Relaxed structures from a DFT study of Mo on Ir's site at the 1/2⟨110⟩ 60° dislocation in Ir (Fm-3m)

They can include metastable forms and reference structures, such as a clean host or a free molecule. Learned potentials proposed many of the starting structures, and made any amorphous part.

The defect in the dipole's cell (Ir629Mo), relaxed in PBEsol with the first 417 atoms held:
630
Lattice="41.2196 0 -0.6772 1.2199 26.5685 0.7014 0 0 8.1259" pbc="T T T"
Ir 34.02 0.874 -0.262
Ir 29.19 1.041 -0.292
Ir 24.336 1.26 -0.314
Ir 38.848 0.854 -0.192
Ir 35.643 3.057 -0.193
Ir 30.854 3.17 -0.224
Ir 26.027 3.374 -0.24
Ir 32.51 5.323 -0.163
Ir 27.737 5.492 -0.171
Ir 22.82 5.698 -0.175
Ir 40.429 3.069 -0.131
Ir 37.247 5.254 -0.142
Ir 24.94 7.872 -0.109
Ir 20.484 8.04 -0.073
Ir 26.536 10.019 -0.053
Ir 16.011 7.983 0.024
Ir 21.998 10.23 -0.01
Ir 23.564 12.403 0.025
Ir 17.475 10.246 0.074
Ir 19.005 12.484 0.07
Ir 15.953 14.682 0.139
Ir 20.551 14.695 0.09
Ir 22.118 16.889 0.12
Ir 12.946 10.178 0.213
Ir 14.444 12.432 0.158
Ir 11.351 14.57 0.23
Ir 23.715 19.074 0.159
Ir 25.382 21.24 0.206
Ir 11.497 7.925 0.259
Ir 9.859 12.287 0.304
Ir 27.056 23.379 0.269
Ir 28.732 25.497 0.338
Ir 23.893 25.694 0.313
Ir 8.376 9.992 0.387
Ir 5.27 12.09 0.448
Ir 6.76 14.384 0.36
Ir 2.274 7.549 0.544
Ir 6.922 7.704 0.468
Ir 3.773 9.811 0.503
Ir 2.463 0.949 0.604
Ir 3.997 3.19 0.607
Ir 0.762 5.301 0.563
Ir 5.506 5.436 0.586
Ir 7.292 1.122 0.678
Ir 8.803 3.365 0.669
Ir 10.305 5.602 0.677
Ir 12.145 1.304 0.775
Ir 17.028 1.386 0.948
Ir 13.699 3.519 0.879
Ir 21.9 1.357 1.022
Ir 18.641 3.585 1.041
Ir 36.431 0.846 1.119
Ir 31.609 0.943 1.074
Ir 26.766 1.15 1.052
Ir 33.252 3.097 1.143
Ir 28.447 3.265 1.122
Ir 23.597 3.489 1.104
Ir 15.245 5.711 1.092
Ir 38.034 3.048 1.187
Ir 34.88 5.274 1.2
Ir 39.614 5.263 1.228
Ir 30.131 5.398 1.186
Ir 25.317 5.599 1.183
Ir 20.22 5.746 1.175
Ir 27.206 7.746 1.238
Ir 18.258 8.008 1.315
Ir 22.705 7.995 1.259
Ir 24.265 10.141 1.319
Ir 2.131 25.277 1.271
Ir 19.733 10.259 1.379
Ir 21.284 12.469 1.398
Ir 22.851 14.649 1.43
Ir 5.482 23.209 1.39
Ir 6.988 25.452 1.382
Ir 13.752 7.978 1.495
Ir 15.216 10.219 1.49
Ir 16.726 12.467 1.462
Ir 13.652 14.636 1.533
Ir 18.251 14.704 1.465
Ir 24.428 16.827 1.468
Ir 15.171 16.891 1.512
Ir 19.802 16.921 1.481
Ir 12.038 19.034 1.535
Ir 16.707 19.131 1.51
Ir 21.382 19.122 1.511
Ir 8.789 21.141 1.481
Ir 13.537 21.285 1.504
Ir 18.272 21.353 1.531
Ir 10.291 23.387 1.456
Ir 15.081 23.522 1.514
Ir 11.82 25.629 1.454
Ir 12.154 12.372 1.579
Ir 9.054 14.484 1.645
Ir 10.546 16.768 1.584
Ir 7.398 18.868 1.626
Ir 23.007 21.306 1.554
Ir 24.653 23.467 1.613
Ir 19.867 23.557 1.579
Ir 16.652 25.742 1.564
Ir 21.483 25.749 1.647
Ir 9.222 7.81 1.74
Ir 10.664 10.097 1.656
Ir 7.565 12.187 1.735
Ir 5.95 16.577 1.71
Ir 26.309 25.604 1.682
Ir 6.079 9.893 1.807
Ir 0.049 0.886 1.904
Ir 1.602 3.119 1.934
Ir 3.131 5.362 1.928
Ir 4.603 7.618 1.871
Ir 4.875 1.031 1.997
Ir 6.399 3.274 1.99
Ir 7.892 5.521 1.958
Ir 9.719 1.218 2.072
Ir 11.224 3.461 2.081
Ir 14.583 1.353 2.225
Ir 19.468 1.397 2.347
Ir 16.165 3.555 2.34
Ir 12.782 5.647 2.277
Ir 34.02 0.874 2.447
Ir 29.19 1.041 2.416
Ir 24.336 1.26 2.395
Ir 21.138 3.581 2.435
Ir 38.848 0.854 2.517
Ir 35.643 3.057 2.515
Ir 30.854 3.17 2.485
Ir 26.027 3.374 2.469
Ir 32.51 5.323 2.546
Ir 27.737 5.492 2.538
Ir 17.706 5.741 2.507
Ir 22.82 5.698 2.534
Ir 40.429 3.069 2.577
Ir 37.247 5.254 2.567
Ir 24.94 7.872 2.6
Ir 20.484 8.04 2.636
Ir 16.011 7.983 2.732
Ir 26.536 10.019 2.656
Ir 21.998 10.23 2.698
Ir 23.564 12.403 2.733
Ir 4.559 25.355 2.693
Ir 17.475 10.246 2.783
Ir 19.005 12.484 2.778
Ir 15.953 14.682 2.848
Ir 20.551 14.695 2.799
Ir 17.486 16.921 2.847
Ir 22.118 16.889 2.828
Ir 6.395 21.055 2.807
Ir 11.166 21.22 2.848
Ir 7.888 23.301 2.78
Ir 12.688 23.464 2.837
Ir 9.407 25.544 2.772
Ir 12.946 10.178 2.922
Ir 14.444 12.432 2.867
Ir 11.351 14.57 2.938
Ir 12.857 16.839 2.896
Ir 9.711 18.96 2.923
Ir 14.371 19.093 2.871
Ir 19.045 19.142 2.863
Ir 23.715 19.074 2.867
Ir 25.382 21.24 2.915
Ir 15.905 21.333 2.87
Ir 20.639 21.343 2.898
Ir 17.475 23.554 2.904
Ir 14.233 25.7 2.857
Ir 11.497 7.925 2.968
Ir 9.859 12.287 3.013
Ir 8.244 16.68 2.993
Ir 27.056 23.379 2.977
Ir 22.258 23.529 2.953
Ir 28.732 25.497 3.046
Ir 23.893 25.694 3.022
Ir 19.07 25.762 2.969
Ir 8.376 9.992 3.096
Ir 6.76 14.384 3.069
Ir 6.922 7.704 3.177
Ir 3.773 9.811 3.212
Ir 5.27 12.09 3.156
Ir 2.463 0.949 3.312
Ir 3.997 3.19 3.316
Ir 0.762 5.301 3.272
Ir 5.506 5.436 3.295
Ir 2.274 7.549 3.253
Ir 7.292 1.122 3.386
Ir 8.803 3.365 3.377
Ir 10.305 5.602 3.386
Ir 12.145 1.304 3.484
Ir 13.699 3.519 3.587
Ir 17.028 1.386 3.657
Ir 21.9 1.357 3.731
Ir 18.641 3.585 3.749
Ir 36.431 0.846 3.828
Ir 31.609 0.943 3.783
Ir 26.766 1.15 3.761
Ir 28.447 3.265 3.831
Ir 23.597 3.489 3.813
Ir 15.245 5.711 3.801
Ir 38.034 3.048 3.895
Ir 33.252 3.097 3.852
Ir 34.88 5.274 3.908
Ir 39.614 5.263 3.937
Ir 30.131 5.398 3.894
Ir 25.317 5.599 3.892
Ir 20.22 5.746 3.883
Ir 27.206 7.746 3.947
Ir 18.258 8.008 4.023
Ir 22.705 7.995 3.968
Ir 24.265 10.141 4.028
Ir 2.131 25.277 3.98
Ir 19.733 10.259 4.088
Ir 21.284 12.469 4.106
Ir 22.851 14.649 4.139
Ir 5.482 23.209 4.098
Ir 6.988 25.452 4.091
Ir 13.752 7.978 4.203
Ir 15.216 10.219 4.199
Ir 16.726 12.467 4.17
Ir 13.652 14.636 4.241
Ir 18.251 14.704 4.174
Ir 24.428 16.827 4.177
Ir 15.171 16.891 4.221
Ir 19.802 16.921 4.19
Ir 12.038 19.034 4.244
Ir 16.707 19.132 4.218
Ir 21.382 19.122 4.219
Ir 8.789 21.141 4.19
Ir 13.537 21.285 4.213
Ir 18.272 21.353 4.239
Ir 10.291 23.387 4.164
Ir 15.081 23.522 4.222
Ir 11.82 25.629 4.163
Ir 12.154 12.372 4.288
Ir 10.546 16.768 4.292
Ir 7.398 18.868 4.335
Ir 23.007 21.306 4.263
Ir 24.653 23.467 4.322
Ir 19.867 23.557 4.287
Ir 16.652 25.742 4.273
Ir 9.222 7.81 4.449
Ir 10.664 10.097 4.365
Ir 7.565 12.187 4.444
Ir 9.054 14.484 4.353
Ir 5.95 16.577 4.419
Ir 26.309 25.604 4.39
Ir 21.483 25.749 4.355
Ir 6.079 9.893 4.516
Ir 0.049 0.886 4.613
Ir 1.602 3.119 4.642
Ir 3.131 5.362 4.637
Ir 4.603 7.618 4.579
Ir 4.875 1.031 4.705
Ir 6.399 3.274 4.699
Ir 7.892 5.521 4.667
Ir 9.719 1.218 4.78
Ir 11.224 3.461 4.79
Ir 14.583 1.353 4.933
Ir 16.165 3.555 5.048
Ir 12.782 5.647 4.985
Ir 29.19 1.041 5.125
Ir 24.336 1.26 5.103
Ir 19.468 1.397 5.056
Ir 21.138 3.581 5.144
Ir 34.02 0.874 5.156
Ir 38.848 0.854 5.226
Ir 35.643 3.057 5.224
Ir 30.854 3.17 5.194
Ir 26.027 3.374 5.178
Ir 27.737 5.492 5.246
Ir 17.706 5.741 5.216
Ir 22.82 5.698 5.243
Ir 40.429 3.069 5.286
Ir 32.51 5.323 5.254
Ir 37.247 5.254 5.275
Ir 24.94 7.872 5.308
Ir 20.484 8.04 5.344
Ir 16.011 7.983 5.441
Ir 26.536 10.019 5.365
Ir 21.998 10.23 5.407
Ir 23.564 12.403 5.442
Ir 4.559 25.355 5.402
Ir 17.475 10.246 5.492
Ir 19.005 12.484 5.487
Ir 20.551 14.695 5.508
Ir 22.118 16.889 5.537
Ir 6.395 21.055 5.516
Ir 7.888 23.301 5.489
Ir 12.688 23.464 5.546
Ir 9.407 25.544 5.481
Ir 12.946 10.178 5.63
Ir 14.444 12.432 5.576
Ir 11.351 14.57 5.647
Ir 15.953 14.682 5.556
Ir 12.857 16.839 5.605
Ir 17.486 16.921 5.556
Ir 9.711 18.96 5.631
Ir 14.371 19.093 5.58
Ir 19.045 19.142 5.572
Ir 23.715 19.074 5.576
Ir 11.166 21.22 5.557
Ir 25.382 21.24 5.623
Ir 15.905 21.333 5.579
Ir 20.639 21.343 5.607
Ir 17.475 23.554 5.613
Ir 14.233 25.7 5.565
Ir 11.497 7.925 5.676
Ir 9.859 12.287 5.722
Ir 8.244 16.68 5.702
Ir 27.056 23.379 5.686
Ir 22.258 23.529 5.662
Ir 23.893 25.694 5.73
Ir 19.07 25.762 5.678
Ir 8.376 9.992 5.804
Ir 6.76 14.384 5.778
Ir 28.732 25.497 5.755
Ir 6.922 7.704 5.885
Ir 3.773 9.811 5.921
Ir 5.27 12.09 5.865
Ir 2.463 0.949 6.021
Ir 3.997 3.19 6.024
Ir 0.762 5.301 5.981
Ir 5.506 5.436 6.003
Ir 2.274 7.549 5.961
Ir 7.292 1.122 6.095
Ir 8.803 3.365 6.086
Ir 10.305 5.602 6.094
Ir 12.145 1.304 6.192
Ir 13.699 3.519 6.296
Ir 17.028 1.386 6.366
Ir 21.9 1.357 6.439
Ir 36.431 0.846 6.537
Ir 31.609 0.943 6.492
Ir 26.766 1.15 6.47
Ir 28.447 3.265 6.539
Ir 23.597 3.489 6.521
Ir 18.641 3.585 6.458
Ir 15.245 5.711 6.509
Ir 38.034 3.048 6.604
Ir 33.252 3.097 6.561
Ir 34.88 5.274 6.617
Ir 39.614 5.263 6.645
Ir 30.131 5.398 6.603
Ir 25.317 5.599 6.6
Ir 20.22 5.746 6.592
Ir 27.206 7.746 6.655
Ir 18.258 8.008 6.732
Ir 22.705 7.995 6.677
Ir 24.265 10.141 6.737
Ir 2.131 25.277 6.689
Ir 19.733 10.259 6.796
Ir 21.284 12.469 6.815
Ir 22.851 14.649 6.848
Ir 5.482 23.209 6.807
Ir 6.988 25.452 6.799
Ir 13.752 7.978 6.912
Ir 15.216 10.219 6.908
Ir 16.726 12.467 6.879
Ir 18.251 14.704 6.882
Ir 24.428 16.827 6.886
Ir 15.171 16.891 6.929
Ir 19.802 16.921 6.899
Ir 16.707 19.132 6.927
Ir 21.382 19.122 6.928
Ir 8.789 21.141 6.899
Ir 13.537 21.285 6.922
Ir 18.272 21.353 6.948
Ir 10.291 23.387 6.873
Ir 15.081 23.522 6.931
Ir 11.82 25.629 6.871
Ir 12.154 12.372 6.997
Ir 13.652 14.636 6.95
Ir 10.546 16.768 7.001
Ir 7.398 18.868 7.043
Ir 12.038 19.034 6.952
Ir 23.007 21.306 6.971
Ir 24.653 23.467 7.03
Ir 19.867 23.557 6.996
Ir 16.652 25.742 6.982
Ir 10.664 10.097 7.074
Ir 9.054 14.484 7.062
Ir 5.95 16.577 7.128
Ir 26.309 25.604 7.099
Ir 21.483 25.749 7.064
Ir 9.222 7.81 7.158
Ir 6.079 9.893 7.224
Ir 7.565 12.187 7.153
Ir 0.049 0.886 7.322
Ir 3.131 5.362 7.346
Ir 4.603 7.618 7.288
Ir 4.875 1.031 7.414
Ir 1.602 3.119 7.351
Ir 6.399 3.274 7.407
Ir 7.892 5.521 7.376
Ir 9.719 1.218 7.489
Ir 11.224 3.461 7.498
Ir 14.583 1.353 7.642
Ir 12.782 5.647 7.694
Ir 19.468 1.397 7.765
Ir 16.165 3.555 7.757
Ir 21.138 3.581 7.852
Ir 17.706 5.741 7.925
Ir 4.559 25.355 8.11
Ir 6.395 21.055 8.225
Ir 7.888 23.301 8.198
Ir 9.407 25.544 8.19
Ir 12.857 16.839 8.313
Ir 17.486 16.921 8.265
Ir 9.711 18.96 8.34
Ir 14.371 19.093 8.289
Ir 19.045 19.142 8.28
Ir 11.166 21.22 8.266
Ir 15.905 21.333 8.287
Ir 20.639 21.343 8.316
Ir 12.688 23.464 8.254
Ir 17.475 23.554 8.321
Ir 14.233 25.7 8.274
Ir 8.244 16.68 8.411
Ir 22.258 23.529 8.371
Ir 19.07 25.762 8.387
Ir 34.148 7.5 -0.119
Ir 38.822 7.467 -0.115
Ir 29.503 7.642 -0.119
Ir 35.734 9.699 -0.085
Ir 40.366 9.702 -0.111
Ir 31.114 9.809 -0.073
Ir 37.291 11.907 -0.064
Ir 38.824 14.134 -0.053
Ir 40.343 16.379 -0.075
Ir 41.805 18.628 -0.054
Ir 32.685 11.969 -0.033
Ir 28.117 12.181 -0.007
Ir 34.268 14.168 0.005
Ir 29.708 14.349 0.037
Mo 35.826 16.379 0.032
Ir 25.145 14.57 0.064
Ir 31.284 16.507 0.082
Ir 26.726 16.739 0.107
Ir 32.854 18.65 0.141
Ir 37.325 18.576 0.092
Ir 28.338 18.902 0.157
Ir 35.224 20.873 0.219
Ir 30.179 21.047 0.21
Ir 40.237 20.882 0.267
Ir 36.833 23.017 0.338
Ir 31.9 23.156 0.285
Ir 3.665 16.477 0.446
Ir 38.464 25.215 0.426
Ir 33.596 25.281 0.364
Ir 2.171 14.211 0.517
Ir 41.779 23.073 0.462
Ir 0.67 11.953 0.553
Ir 36.483 7.47 1.238
Ir 41.158 7.497 1.235
Ir 31.819 7.557 1.234
Ir 33.422 9.736 1.277
Ir 38.051 9.682 1.257
Ir 28.818 9.903 1.289
Ir 34.994 11.931 1.308
Ir 39.588 11.917 1.266
Ir 30.399 12.072 1.335
Ir 36.542 14.142 1.328
Ir 41.101 14.163 1.257
Ir 38.08 16.354 1.334
Ir 3.973 20.985 1.344
Ir 25.841 12.299 1.363
Ir 31.983 14.237 1.376
Ir 27.429 14.465 1.405
Ir 33.561 16.398 1.402
Ir 29.01 16.63 1.45
Ir 39.553 18.615 1.401
Ir 35.074 18.562 1.462
Ir 30.614 18.781 1.506
Ir 26.035 19 1.513
Ir 32.648 20.935 1.566
Ir 37.772 20.858 1.581
Ir 27.771 21.152 1.564
Ir 29.473 23.273 1.63
Ir 34.344 23.05 1.656
Ir 39.317 23.04 1.736
Ir 36.027 25.22 1.743
Ir 31.161 25.385 1.703
Ir 4.465 14.287 1.795
Ir 40.908 25.241 1.843
Ir 1.461 9.747 1.895
Ir 2.971 12.011 1.86
Ir 1.388 16.411 1.885
Ir 2.84 18.654 1.852
Ir 1.479 20.937 2.418
Ir 34.148 7.499 2.59
Ir 38.821 7.47 2.595
Ir 29.502 7.64 2.589
Ir 35.733 9.693 2.623
Ir 40.367 9.703 2.597
Ir 31.114 9.809 2.636
Ir 40.352 16.379 2.643
Ir 37.295 11.89 2.652
Ir 32.694 11.984 2.675
Ir 28.116 12.181 2.702
Ir 38.819 14.134 2.662
Ir 34.265 14.16 2.714
Ir 29.707 14.347 2.745
Ir 35.824 16.351 2.709
Ir 41.808 18.63 2.655
Ir 3.046 23.115 2.666
Ir 25.145 14.57 2.772
Ir 31.272 16.511 2.8
Ir 26.727 16.739 2.817
Ir 37.299 18.588 2.8
Ir 32.856 18.644 2.851
Ir 28.336 18.902 2.865
Ir 35.245 20.889 2.936
Ir 30.179 21.048 2.918
Ir 40.237 20.88 2.977
Ir 36.843 23.03 3.048
Ir 31.899 23.156 2.994
Ir 5.106 18.754 3.079
Ir 38.466 25.217 3.134
Ir 33.595 25.28 3.073
Ir 2.172 14.21 3.225
Ir 3.663 16.477 3.156
Ir 41.778 23.073 3.17
Ir 0.671 11.952 3.261
Ir 36.483 7.468 3.947
Ir 41.16 7.496 3.943
Ir 31.819 7.557 3.943
Ir 33.421 9.737 3.985
Ir 38.051 9.681 3.967
Ir 28.818 9.904 3.998
Ir 34.994 11.929 4.018
Ir 39.592 11.915 3.975
Ir 30.4 12.072 4.043
Ir 36.542 14.132 4.05
Ir 41.103 14.156 3.964
Ir 25.84 12.299 4.071
Ir 31.986 14.242 4.084
Ir 27.429 14.465 4.114
Ir 33.559 16.403 4.118
Ir 38.075 16.357 4.052
Ir 39.544 18.613 4.106
Ir 3.972 20.985 4.052
Ir 29.011 16.63 4.161
Ir 35.079 18.572 4.178
Ir 30.613 18.785 4.214
Ir 26.034 19.001 4.222
Ir 32.653 20.938 4.274
Ir 37.767 20.863 4.29
Ir 27.77 21.152 4.273
Ir 29.472 23.273 4.339
Ir 39.317 23.043 4.445
Ir 34.349 23.051 4.365
Ir 31.159 25.385 4.411
Ir 4.466 14.286 4.503
Ir 36.027 25.221 4.452
Ir 1.461 9.747 4.604
Ir 2.972 12.011 4.569
Ir 1.388 16.41 4.595
Ir 2.842 18.653 4.561
Ir 40.908 25.242 4.552
Ir 1.477 20.937 5.125
Ir 34.148 7.499 5.299
Ir 38.821 7.47 5.301
Ir 29.502 7.64 5.297
Ir 35.734 9.693 5.333
Ir 40.367 9.702 5.307
Ir 31.114 9.809 5.344
Ir 37.296 11.888 5.345
Ir 40.353 16.378 5.332
Ir 32.693 11.985 5.387
Ir 28.116 12.181 5.41
Ir 38.82 14.136 5.365
Ir 34.264 14.162 5.421
Ir 41.805 18.632 5.363
Ir 3.046 23.114 5.375
Ir 29.707 14.347 5.454
Ir 25.145 14.57 5.482
Ir 35.817 16.361 5.476
Ir 31.273 16.508 5.491
Ir 26.727 16.739 5.523
Ir 32.857 18.641 5.549
Ir 37.299 18.591 5.511
Ir 28.336 18.903 5.575
Ir 35.244 20.887 5.629
Ir 30.18 21.047 5.627
Ir 40.236 20.884 5.684
Ir 31.9 23.155 5.701
Ir 5.106 18.754 5.789
Ir 36.84 23.031 5.756
Ir 38.465 25.216 5.844
Ir 33.595 25.28 5.78
Ir 2.172 14.21 5.935
Ir 3.664 16.476 5.862
Ir 41.779 23.074 5.879
Ir 0.671 11.951 5.972
Ir 36.483 7.469 6.656
Ir 41.158 7.496 6.652
Ir 31.819 7.557 6.651
Ir 33.422 9.737 6.692
Ir 38.051 9.681 6.679
Ir 28.818 9.904 6.706
Ir 34.994 11.932 6.728
Ir 39.588 11.917 6.684
Ir 41.101 14.163 6.673
Ir 30.398 12.072 6.751
Ir 25.84 12.299 6.78
Ir 36.54 14.143 6.764
Ir 31.984 14.238 6.795
Ir 27.429 14.465 6.823
Ir 33.558 16.402 6.841
Ir 38.072 16.363 6.769
Ir 39.552 18.619 6.812
Ir 3.973 20.985 6.761
Ir 29.01 16.631 6.87
Ir 35.071 18.569 6.902
Ir 30.615 18.781 6.921
Ir 26.035 19 6.931
Ir 32.649 20.935 6.98
Ir 37.765 20.861 6.996
Ir 27.771 21.152 6.981
Ir 29.473 23.273 7.048
Ir 34.346 23.051 7.075
Ir 31.161 25.385 7.12
Ir 4.465 14.287 7.212
Ir 39.316 23.041 7.155
Ir 36.027 25.22 7.162
Ir 1.461 9.747 7.313
Ir 2.972 12.011 7.278
Ir 1.387 16.411 7.305
Ir 2.84 18.654 7.269
Ir 40.908 25.241 7.261
Ir 1.477 20.936 7.835
Ir 3.046 23.114 8.083
Ir 5.105 18.754 8.497
